Relaxed crystal structures

CaZrTi2O7 (P-1), relaxed in r2SCAN:
{"group": "P-1", "cell": {"a": 7.208, "b": 7.234, "c": 11.358, "alpha": 81.01, "beta": 80.86, "gamma": 60.6}, "sites": [["Ca", "2i", -0.0001, 0.2545, 0.4901], ["Ca", "2i", 0.2524, -0.0005, 0.9997], ["Zr", "2i", 0.2555, 0.4982, 0.9751], ["Zr", "2i", 0.4981, 0.2566, 0.4733], ["Ti", "2i", 0.0828, 0.9789, 0.753], ["Ti", "2i", 0.1275, 0.3758, 0.7458], ["Ti", "2i", 0.3575, 0.1349, 0.2479], ["Ti", "2i", 0.3736, 0.6297, 0.2516], ["O", "2i", 0.0395, 0.3806, 0.9174], ["O", "2i", 0.0672, 0.7218, 0.2857], ["O", "2i", 0.0778, 0.3386, 0.2821], ["O", "2i", 0.1098, 0.8281, 0.9014], ["O", "2i", 0.1628, 0.894, 0.6037], ["O", "2i", 0.21, 0.3766, 0.5709], ["O", "2i", 0.2447, 0.9454, 0.222], ["O", "2i", 0.2986, 0.0561, 0.7778], ["O", "2i", 0.3396, 0.4256, 0.7915], ["O", "2i", 0.3778, 0.6183, 0.0824], ["O", "2i", 0.3803, 0.2037, 0.0737], ["O", "2i", 0.3791, 0.6245, 0.4206], ["O", "2i", 0.3827, 0.0356, 0.4158], ["O", "2i", 0.4441, 0.3357, 0.2905]]}
